Relaxed structures: Cmcm TiSi2(010) on P42/mnm TaO2(110)

8 cells of TiSi2(010) on 5 of TaO2(110), with [100] along [1-10]; the film is strained by +0.1% and −0.7% in the plane and +0.2% along its normal. The learned potential PET-MAD placed the film on the substrate, for up to three pairs of terminations. DFT then relaxed up to 6 Å on each side of the interface, with the rest of the substrate held and the rest of the film rigid, and the same atoms of each slab alone.

The strained slab of Cmcm TiSi2(010) alone (64 Si and 32 Ti atoms), relaxed in r2SCAN+rVV10:
96
Lattice="0 6.9976 0 -14.267 0 0 0 0 25.6" pbc="T T F"
Si -6.415 3.45 6.733
Si -13.549 3.45 6.822
Si -9.976 6.949 6.889
Si -2.854 6.949 6.886
Ti -8.186 1.71 7.046
Ti -4.644 1.71 7.046
Ti -8.185 5.191 7.046
Ti -4.645 5.192 7.046
Ti -11.769 1.704 7.052
Ti -1.061 1.704 7.052
Ti -11.77 5.197 7.052
Ti -1.061 5.197 7.052
Si -9.979 3.451 7.475
Si -2.852 3.451 7.475
Si -13.549 6.95 7.46
Si -6.415 6.95 7.471
Si -11.882 3.451 8.946
Si -8.072 3.451 8.94
Si -4.759 3.451 8.939
Si -0.95 3.451 8.947
Si -11.663 6.949 8.955
Si -8.303 6.949 8.954
Si -4.528 6.949 8.954
Si -1.169 6.949 8.954
Ti -13.549 1.637 9.717
Ti -6.416 1.633 9.721
Ti -9.981 1.764 9.709
Ti -2.851 1.764 9.709
Ti -9.981 5.138 9.709
Ti -2.851 5.138 9.709
Ti -13.549 5.264 9.717
Ti -6.416 5.269 9.721
Si -11.765 1.701 11.67
Si -8.201 1.701 11.67
Si -4.631 1.701 11.67
Si -1.067 1.701 11.67
Si -13.549 3.45 11.698
Si -9.982 3.451 11.707
Si -6.416 3.45 11.698
Si -2.85 3.45 11.707
Si -11.765 5.2 11.67
Si -8.201 5.2 11.67
Si -4.631 5.2 11.67
Si -1.067 5.2 11.67
Si -13.549 6.949 11.709
Si -9.983 6.949 11.696
Si -6.416 6.949 11.71
Si -2.849 6.949 11.696
Ti -11.766 3.451 13.69
Ti -8.199 3.451 13.69
Ti -4.632 3.451 13.69
Ti -1.066 3.451 13.69
Ti -11.766 6.95 13.69
Ti -8.199 6.95 13.69
Ti -4.632 6.95 13.69
Ti -1.066 6.95 13.69
Si -13.55 1.701 14.316
Si -9.983 1.701 14.316
Si -6.417 1.701 14.316
Si -2.85 1.701 14.316
Si -13.55 5.2 14.316
Si -9.983 5.2 14.316
Si -6.417 5.2 14.316
Si -2.85 5.2 14.316
Si -11.77 1.7 15.927
Si -8.203 1.7 15.927
Si -4.636 1.7 15.927
Si -1.069 1.7 15.927
Si -11.77 5.199 15.927
Si -8.203 5.199 15.927
Si -4.636 5.199 15.927
Si -1.069 5.199 15.927
Ti -13.552 3.449 16.423
Ti -9.985 3.449 16.423
Ti -6.418 3.449 16.423
Ti -2.852 3.449 16.423
Ti -13.552 6.947 16.423
Ti -9.985 6.947 16.423
Ti -6.418 6.947 16.423
Ti -2.852 6.947 16.423
Si -11.771 3.449 18.437
Si -8.204 3.449 18.437
Si -4.637 3.449 18.437
Si -1.07 3.449 18.437
Si -11.771 6.948 18.437
Si -8.204 6.948 18.437
Si -4.637 6.948 18.437
Si -1.07 6.948 18.437
Si -13.552 1.703 18.458
Si -9.986 1.703 18.458
Si -6.419 1.703 18.458
Si -2.852 1.703 18.458
Si -13.552 5.202 18.458
Si -9.986 5.202 18.458
Si -6.419 5.202 18.458
Si -2.852 5.202 18.458

The interface (80 O, 64 Si, 40 Ta and 32 Ti atoms), relaxed in r2SCAN+rVV10:
216
Lattice="0 6.9976 0 -14.267 0 0 0 0 40.32" pbc="T T F"
O -14.262 0.004 6.718
O -11.408 0.004 6.718
O -8.555 0.004 6.718
O -5.702 0.004 6.718
O -2.848 0.004 6.718
O -12.835 4.9 7.831
O -9.981 4.9 7.831
O -7.128 4.9 7.831
O -4.274 4.9 7.831
O -1.421 4.9 7.831
O -12.834 2.078 7.85
O -9.981 2.078 7.85
O -7.127 2.078 7.85
O -4.274 2.078 7.85
O -1.42 2.078 7.85
Ta -12.834 6.985 7.971
Ta -9.981 6.985 7.971
Ta -7.128 6.985 7.971
Ta -4.274 6.985 7.971
Ta -1.421 6.985 7.971
Ta -14.256 3.491 8.289
Ta -11.402 3.491 8.289
Ta -8.549 3.491 8.289
Ta -5.696 3.491 8.289
Ta -2.842 3.491 8.289
O -14.264 6.989 9.46
O -11.411 6.989 9.46
O -8.557 6.989 9.46
O -5.704 6.989 9.46
O -2.851 6.989 9.46
O -11.414 3.501 10.136
O -8.561 3.501 10.136
O -5.707 3.501 10.136
O -2.854 3.501 10.136
O -0.001 3.501 10.136
O -12.844 1.504 11.539
O -9.991 1.504 11.539
O -7.137 1.504 11.539
O -4.284 1.504 11.539
O -1.43 1.504 11.539
O -12.841 5.492 11.543
O -9.987 5.492 11.543
O -7.134 5.492 11.543
O -4.28 5.492 11.543
O -1.427 5.492 11.543
Ta -11.414 6.996 11.599
Ta -8.56 6.996 11.599
Ta -5.707 6.996 11.599
Ta -2.853 6.996 11.599
Ta 0 6.996 11.599
Ta -12.838 3.498 11.68
Ta -9.985 3.498 11.68
Ta -7.132 3.498 11.68
Ta -4.278 3.498 11.68
Ta -1.425 3.498 11.68
O -11.414 3.499 13.128
O -8.56 3.499 13.128
O -5.707 3.499 13.128
O -2.853 3.499 13.128
O 0 3.499 13.128
O -11.414 0 13.624
O -8.56 0 13.624
O -5.707 0 13.624
O -2.853 0 13.624
O 0 0 13.624
O -4.248 1.924 15.014
O -9.993 1.96 15.04
O -1.397 2.023 15.028
O -9.992 5.039 15.037
O -1.398 4.976 15.026
O -4.249 5.074 15.013
Ta -12.752 0.002 15.127
Ta -1.495 0.002 15.119
O -12.867 2.047 15.071
O -7.116 2.043 15.11
Ta -11.306 3.5 15.09
Ta -8.603 3.499 15.123
O -12.866 4.952 15.067
O -7.116 4.956 15.109
Ta -9.777 0 15.199
Ta -7.135 0 15.156
Ta -4.461 0 15.164
Ta -5.567 3.499 15.199
Ta -2.966 3.499 15.164
Ta -0.043 3.502 15.16
O -14.259 6.994 16.299
O -11.391 6.995 16.418
O -2.858 6.995 16.399
O -8.558 0.005 16.718
O -5.713 0 16.675
O -11.408 3.507 17.042
O -14.217 3.509 17.133
O -8.631 3.504 17.105
O -5.992 3.503 17.138
O -2.555 3.502 17.102
Ta -4.282 3.501 18.147
O -4.182 1.495 18.381
O -4.174 5.512 18.394
Ta -12.72 3.497 18.524
O -12.829 1.418 18.59
O -1.377 1.405 18.633
O -10.066 1.489 18.627
O -7.096 1.527 18.607
Ta -10.031 3.502 18.622
Ta -7.334 3.502 18.64
O -10.063 5.519 18.633
O -7.099 5.478 18.611
O -12.838 5.588 18.61
Ta -1.413 3.523 18.704
O -1.375 5.59 18.655
Ta -5.726 0.003 18.766
Ta -8.49 0.004 18.874
Ta -11.394 0.006 19.132
Ta -2.876 0.012 19.139
Ta -14.258 0.012 19.339
O -2.962 3.483 19.704
O -14.189 3.461 19.84
O -5.614 3.507 19.759
O -11.554 3.511 20.111
O -8.631 3.51 20.152
Si -4.877 0.031 21.208
Si -12.373 0.031 21.423
Si -8.856 0.031 21.404
Si -1.571 0.024 21.431
Si -5.228 3.528 21.503
Si -12.143 3.534 21.785
Si -8.702 3.532 21.884
Si -1.565 3.536 22.263
Ti -6.928 1.763 22.433
Ti -3.36 1.821 22.42
Ti -3.362 5.245 22.426
Ti -6.927 5.301 22.43
Ti -14.023 1.83 22.467
Ti -10.475 1.775 22.538
Ti -14.022 5.24 22.476
Ti -10.474 5.29 22.538
Si -14.043 0.035 24.399
Si -6.911 0.033 24.382
Si -3.357 0.034 24.37
Si -12.261 1.78 24.441
Si -8.687 1.779 24.441
Si -5.134 1.779 24.376
Si -1.568 1.78 24.425
Si -6.909 3.532 24.415
Si -3.368 3.532 24.435
Si -12.26 5.286 24.443
Si -8.687 5.286 24.441
Si -5.135 5.287 24.377
Si -1.569 5.286 24.428
Si -10.476 0.034 24.451
Si -14.033 3.533 24.474
Si -10.475 3.532 24.478
Ti -5.125 0.035 26.435
Ti -1.567 0.035 26.445
Ti -5.132 3.533 26.446
Ti -1.568 3.533 26.449
Ti -12.271 0.035 26.471
Ti -8.686 0.034 26.466
Ti -12.264 3.533 26.481
Ti -8.687 3.533 26.468
Si -14.046 1.784 27.058
Si -10.479 1.784 27.058
Si -6.913 1.784 27.058
Si -3.346 1.784 27.058
Si -14.046 5.283 27.058
Si -10.479 5.283 27.058
Si -6.913 5.283 27.058
Si -3.346 5.283 27.058
Si -12.263 1.782 28.631
Si -8.696 1.782 28.631
Si -5.129 1.782 28.631
Si -1.563 1.782 28.631
Si -12.263 5.281 28.631
Si -8.696 5.281 28.631
Si -5.129 5.281 28.631
Si -1.563 5.281 28.631
Ti -14.046 0.032 29.208
Ti -10.479 0.032 29.208
Ti -6.912 0.032 29.208
Ti -3.345 0.032 29.208
Ti -14.046 3.531 29.208
Ti -10.479 3.531 29.208
Ti -6.912 3.531 29.208
Ti -3.345 3.531 29.208
Si -12.261 0.036 31.203
Si -8.694 0.036 31.203
Si -5.127 0.036 31.203
Si -1.56 0.036 31.203
Si -14.045 1.784 31.228
Si -10.478 1.784 31.228
Si -6.912 1.784 31.228
Si -3.345 1.784 31.228
Si -12.261 3.535 31.203
Si -8.694 3.535 31.203
Si -5.127 3.535 31.203
Si -1.56 3.535 31.203
Si -14.045 5.283 31.228
Si -10.478 5.283 31.228
Si -6.912 5.283 31.228
Si -3.345 5.283 31.228
Ti -12.263 1.782 33.18
Ti -8.696 1.782 33.18
Ti -5.129 1.782 33.18
Ti -1.563 1.782 33.18
Ti -12.263 5.281 33.18
Ti -8.696 5.281 33.18
Ti -5.129 5.281 33.18
Ti -1.563 5.281 33.18
Si -14.046 0.032 33.779
Si -10.479 0.032 33.779
Si -6.912 0.032 33.779
Si -3.345 0.032 33.779
Si -14.046 3.531 33.779
Si -10.479 3.531 33.779
Si -6.912 3.531 33.779
Si -3.345 3.531 33.779

The strained slab of Cmcm TiSi2(010) alone (64 Si and 32 Ti atoms), relaxed in r2SCAN+rVV10:
96
Lattice="0 6.9976 0 -14.267 0 0 0 0 25.6" pbc="T T F"
Si -12.143 0.357 6.962
Si -8.576 0.357 6.962
Si -5.01 0.357 6.962
Si -1.443 0.357 6.962
Si -12.143 3.856 6.962
Si -8.576 3.856 6.963
Si -5.01 3.856 6.962
Si -1.443 3.856 6.962
Ti -13.927 2.107 7.42
Ti -10.36 2.107 7.42
Ti -6.793 2.107 7.42
Ti -3.226 2.107 7.42
Ti -13.927 5.606 7.42
Ti -10.36 5.606 7.42
Ti -6.793 5.606 7.42
Ti -3.226 5.606 7.42
Si -13.927 0.357 9.401
Si -10.36 0.357 9.401
Si -6.793 0.357 9.401
Si -3.226 0.357 9.401
Si -12.143 2.107 9.396
Si -8.576 2.107 9.396
Si -5.01 2.107 9.396
Si -1.443 2.107 9.396
Si -13.927 3.856 9.401
Si -10.36 3.856 9.401
Si -6.793 3.856 9.401
Si -3.226 3.856 9.401
Si -12.143 5.605 9.396
Si -8.576 5.605 9.396
Si -5.01 5.605 9.396
Si -1.443 5.606 9.396
Ti -12.143 0.358 11.393
Ti -8.577 0.358 11.393
Ti -5.01 0.357 11.393
Ti -1.443 0.358 11.393
Ti -12.143 3.856 11.393
Ti -8.577 3.856 11.393
Ti -5.01 3.856 11.393
Ti -1.443 3.856 11.393
Si -13.927 2.107 12.018
Si -10.36 2.107 12.018
Si -6.793 2.107 12.018
Si -3.227 2.107 12.018
Si -13.927 5.606 12.018
Si -10.36 5.606 12.018
Si -6.793 5.606 12.018
Si -3.227 5.606 12.018
Si -12.144 2.105 13.591
Si -8.577 2.105 13.591
Si -5.01 2.105 13.591
Si -1.443 2.105 13.591
Si -12.144 5.604 13.591
Si -8.577 5.604 13.591
Si -5.01 5.604 13.591
Si -1.443 5.604 13.591
Ti -13.926 0.355 14.168
Ti -10.36 0.355 14.168
Ti -6.793 0.355 14.168
Ti -3.226 0.355 14.168
Ti -13.926 3.854 14.168
Ti -10.36 3.854 14.168
Ti -6.793 3.854 14.168
Ti -3.226 3.854 14.168
Si -12.141 0.359 16.163
Si -8.575 0.359 16.163
Si -5.008 0.359 16.163
Si -1.441 0.359 16.163
Si -13.926 2.107 16.189
Si -10.359 2.107 16.189
Si -6.792 2.107 16.189
Si -3.226 2.107 16.189
Si -12.141 3.858 16.163
Si -8.575 3.858 16.163
Si -5.008 3.858 16.163
Si -1.441 3.858 16.163
Si -13.926 5.606 16.189
Si -10.359 5.606 16.189
Si -6.792 5.606 16.189
Si -3.226 5.606 16.189
Ti -12.144 2.105 18.14
Ti -8.577 2.105 18.14
Ti -5.01 2.105 18.14
Ti -1.443 2.105 18.14
Ti -12.144 5.604 18.14
Ti -8.577 5.604 18.14
Ti -5.01 5.604 18.14
Ti -1.443 5.604 18.14
Si -13.926 0.355 18.739
Si -10.359 0.355 18.739
Si -6.793 0.355 18.739
Si -3.226 0.355 18.739
Si -13.926 3.854 18.739
Si -10.359 3.854 18.739
Si -6.793 3.854 18.739
Si -3.226 3.854 18.739

The interface (80 O, 64 Si, 40 Ta and 32 Ti atoms), relaxed in r2SCAN+rVV10:
216
Lattice="0 6.9976 0 -14.267 0 0 0 0 40.32" pbc="T T F"
O -14.262 0.004 7.067
O -11.408 0.004 7.067
O -8.555 0.004 7.067
O -5.702 0.004 7.067
O -2.848 0.004 7.067
O -12.834 2.078 8.199
O -9.981 2.078 8.199
O -7.127 2.078 8.199
O -4.274 2.078 8.199
O -1.42 2.078 8.199
O -12.835 4.9 8.181
O -9.981 4.9 8.181
O -7.128 4.9 8.181
O -4.274 4.9 8.181
O -1.421 4.9 8.181
Ta -12.834 6.985 8.32
Ta -9.981 6.985 8.32
Ta -7.128 6.985 8.32
Ta -4.274 6.985 8.32
Ta -1.421 6.985 8.32
Ta -14.256 3.491 8.638
Ta -11.402 3.491 8.638
Ta -8.549 3.491 8.638
Ta -5.696 3.491 8.638
Ta -2.842 3.491 8.638
O -14.264 6.989 9.809
O -11.411 6.989 9.809
O -8.557 6.989 9.809
O -5.704 6.989 9.809
O -2.851 6.989 9.809
O -11.414 3.501 10.485
O -8.561 3.501 10.485
O -5.707 3.501 10.485
O -2.854 3.501 10.485
O -0.001 3.501 10.485
O -12.844 1.504 11.887
O -9.991 1.504 11.887
O -7.137 1.504 11.887
O -4.284 1.504 11.887
O -1.43 1.504 11.887
O -12.841 5.492 11.892
O -9.987 5.492 11.892
O -7.134 5.492 11.892
O -4.28 5.492 11.892
O -1.427 5.492 11.892
Ta -11.414 6.996 11.948
Ta -8.56 6.996 11.948
Ta -5.707 6.996 11.948
Ta -2.853 6.996 11.948
Ta 0 6.996 11.948
Ta -12.838 3.498 12.029
Ta -9.985 3.498 12.029
Ta -7.132 3.498 12.029
Ta -4.278 3.498 12.029
Ta -1.425 3.498 12.029
O -11.414 3.499 13.477
O -8.56 3.499 13.477
O -5.707 3.499 13.477
O -2.853 3.499 13.477
O 0 3.499 13.477
O -11.414 0 13.973
O -8.56 0 13.973
O -5.707 0 13.973
O -2.853 0 13.973
O 0 0 13.973
O -12.889 1.968 15.381
O -7.139 1.963 15.403
O -4.27 2.031 15.382
O -1.464 2.028 15.419
O -9.99 2.067 15.431
O -12.878 5.04 15.44
O -7.15 5.032 15.399
O -4.27 4.968 15.373
O -1.459 4.97 15.424
Ta -12.642 0.011 15.541
Ta -10.041 0.012 15.527
Ta -4.352 0.004 15.454
Ta -1.327 0.003 15.5
Ta -14.218 3.498 15.509
Ta -11.539 3.502 15.453
Ta -8.509 3.497 15.523
Ta -5.804 3.499 15.458
Ta -2.879 3.505 15.451
O -10.005 4.931 15.49
Ta -7.364 6.996 15.572
O -2.856 6.985 16.64
O -5.742 6.976 16.699
O -14.261 6.997 16.845
O -11.414 0.121 17.102
O -8.579 6.989 17.075
O -11.347 3.383 17.393
O -5.567 3.504 17.398
O -2.942 3.491 17.408
O -8.504 3.461 17.503
O -0.109 3.468 17.477
O -9.976 5.441 18.794
O -12.882 5.459 18.764
O -7.047 1.4 18.889
O -1.483 1.379 18.904
Ta -6.97 3.426 18.859
Ta -1.58 3.424 18.88
Ta -12.763 3.475 18.885
Ta -10.09 3.468 18.935
O -12.967 1.486 18.98
O -9.87 1.489 19.032
Ta -4.272 3.446 18.986
O -7.023 5.527 19.004
O -1.514 5.545 19.008
O -4.273 1.372 19.076
Ta -11.409 6.964 19.138
O -4.275 5.552 19.242
Ta -8.579 6.937 19.246
Ta -14.251 6.94 19.341
Ta -5.734 6.987 19.772
Ta -2.825 6.984 19.788
O -8.396 3.605 20.238
O -0.142 3.602 20.249
O -5.8 3.142 20.442
O -11.451 3.712 20.438
O -2.759 3.134 20.457
Si -11.418 0.694 21.711
Si -7.767 0.575 21.786
Si -0.837 0.567 21.801
Si -13.234 6.049 21.822
Si -9.617 6.043 21.815
Si -0.205 4.042 21.92
Si -8.353 4.052 21.906
Si -4.292 0.515 21.992
Si -6.001 2.317 21.955
Si -2.582 2.318 21.97
Si -11.481 4.036 22.122
Si -2.527 5.75 22.094
Si -6.063 5.763 22.086
Si -13.137 2.174 22.386
Si -9.722 2.209 22.375
Si -4.299 4.291 22.368
Ti -7.859 5.939 23.942
Ti -0.723 5.934 23.936
Ti -11.426 5.967 23.89
Ti -7.785 2.434 23.952
Ti -4.292 2.415 23.979
Ti -0.802 2.433 23.956
Ti -11.423 2.437 24.218
Ti -4.296 5.988 24.178
Si -13.229 0.694 24.635
Si -9.62 0.696 24.627
Si -6.084 0.697 24.635
Si -2.502 0.694 24.635
Si -13.219 4.202 24.639
Si -9.631 4.204 24.634
Si -6.06 4.2 24.642
Si -2.527 4.201 24.641
Si -11.424 0.669 26.217
Si -7.856 0.696 26.212
Si -4.293 0.699 26.229
Si -0.728 0.696 26.213
Si -11.424 4.218 26.23
Si -7.852 4.192 26.212
Si -4.293 4.182 26.236
Si -0.734 4.191 26.214
Ti -13.209 2.438 26.799
Ti -9.642 2.438 26.799
Ti -6.075 2.438 26.799
Ti -2.509 2.438 26.799
Ti -13.209 5.937 26.799
Ti -9.642 5.937 26.799
Ti -6.075 5.937 26.799
Ti -2.509 5.937 26.799
Si -13.21 0.691 28.79
Si -9.643 0.691 28.79
Si -6.077 0.691 28.79
Si -2.51 0.691 28.79
Si -11.425 2.439 28.782
Si -7.859 2.439 28.782
Si -4.292 2.439 28.782
Si -0.725 2.439 28.782
Si -13.21 4.19 28.79
Si -9.643 4.19 28.79
Si -6.077 4.19 28.79
Si -2.51 4.19 28.79
Si -11.425 5.938 28.782
Si -7.859 5.938 28.782
Si -4.292 5.938 28.782
Si -0.725 5.938 28.782
Ti -11.426 0.687 30.743
Ti -7.859 0.687 30.743
Ti -4.292 0.687 30.743
Ti -0.726 0.687 30.743
Ti -11.426 4.186 30.743
Ti -7.859 4.186 30.743
Ti -4.292 4.186 30.743
Ti -0.726 4.186 30.743
Si -13.21 2.437 31.422
Si -9.643 2.437 31.422
Si -6.077 2.437 31.422
Si -2.51 2.437 31.422
Si -13.21 5.935 31.422
Si -9.643 5.935 31.422
Si -6.077 5.935 31.422
Si -2.51 5.935 31.422
Si -11.429 2.437 33.15
Si -7.862 2.437 33.15
Si -4.295 2.437 33.15
Si -0.729 2.437 33.15
Si -11.429 5.935 33.15
Si -7.862 5.935 33.15
Si -4.295 5.935 33.15
Si -0.729 5.935 33.15
Ti -13.212 0.687 33.341
Ti -9.646 0.687 33.341
Ti -6.079 0.687 33.341
Ti -2.512 0.687 33.341
Ti -13.212 4.186 33.341
Ti -9.646 4.186 33.341
Ti -6.079 4.186 33.341
Ti -2.512 4.186 33.341

The strained slab of Cmcm TiSi2(010) alone (64 Si and 32 Ti atoms), relaxed in r2SCAN+rVV10:
96
Lattice="0 6.9976 0 -14.267 0 0 0 0 25.6" pbc="T T F"
Si -11.409 0.603 7.024
Si -7.844 0.602 7.025
Si -4.275 0.603 7.025
Si -0.71 0.602 7.024
Si -11.409 4.101 7.025
Si -7.844 4.101 7.024
Si -4.275 4.101 7.024
Si -0.71 4.102 7.025
Si -13.193 2.352 7.092
Si -9.627 2.351 7.092
Si -6.059 2.351 7.092
Si -2.493 2.352 7.093
Si -13.194 5.85 7.092
Si -9.627 5.851 7.092
Si -6.06 5.851 7.092
Si -2.493 5.85 7.093
Ti -11.41 2.352 9.181
Ti -7.843 2.352 9.181
Ti -4.276 2.352 9.181
Ti -0.71 2.352 9.18
Ti -11.41 5.85 9.181
Ti -7.843 5.851 9.181
Ti -4.276 5.851 9.18
Ti -0.71 5.851 9.181
Si -13.193 0.602 9.645
Si -9.626 0.602 9.646
Si -6.06 0.602 9.646
Si -2.493 0.602 9.646
Si -13.193 4.101 9.646
Si -9.626 4.101 9.646
Si -6.06 4.101 9.645
Si -2.493 4.101 9.646
Si -11.41 0.602 11.271
Si -7.843 0.602 11.271
Si -4.276 0.602 11.271
Si -0.71 0.602 11.271
Si -11.41 4.101 11.271
Si -7.843 4.101 11.271
Si -4.276 4.101 11.271
Si -0.71 4.101 11.271
Ti -13.193 2.352 11.911
Ti -9.626 2.352 11.911
Ti -6.06 2.352 11.911
Ti -2.493 2.352 11.911
Ti -13.193 5.851 11.911
Ti -9.626 5.851 11.911
Ti -6.06 5.851 11.911
Ti -2.493 5.851 11.911
Si -13.194 0.604 13.902
Si -9.628 0.604 13.902
Si -6.061 0.604 13.902
Si -2.494 0.604 13.902
Si -11.409 2.353 13.894
Si -7.843 2.353 13.894
Si -4.276 2.353 13.894
Si -0.709 2.353 13.894
Si -13.194 4.103 13.902
Si -9.628 4.103 13.902
Si -6.061 4.103 13.902
Si -2.494 4.103 13.902
Si -11.409 5.852 13.894
Si -7.843 5.852 13.894
Si -4.276 5.852 13.894
Si -0.709 5.852 13.894
Ti -11.41 0.601 15.855
Ti -7.843 0.601 15.855
Ti -4.277 0.601 15.855
Ti -0.71 0.601 15.855
Ti -11.41 4.1 15.855
Ti -7.843 4.1 15.855
Ti -4.277 4.1 15.855
Ti -0.71 4.1 15.855
Si -13.194 2.35 16.535
Si -9.628 2.35 16.535
Si -6.061 2.35 16.535
Si -2.494 2.35 16.535
Si -13.194 5.849 16.535
Si -9.628 5.849 16.535
Si -6.061 5.849 16.535
Si -2.494 5.849 16.535
Si -11.413 2.35 18.263
Si -7.846 2.35 18.263
Si -4.28 2.35 18.263
Si -0.713 2.35 18.263
Si -11.413 5.849 18.263
Si -7.846 5.849 18.263
Si -4.28 5.849 18.263
Si -0.713 5.849 18.263
Ti -13.197 0.601 18.453
Ti -9.63 0.601 18.453
Ti -6.063 0.601 18.453
Ti -2.496 0.601 18.453
Ti -13.197 4.099 18.453
Ti -9.63 4.099 18.453
Ti -6.063 4.099 18.453
Ti -2.496 4.099 18.453
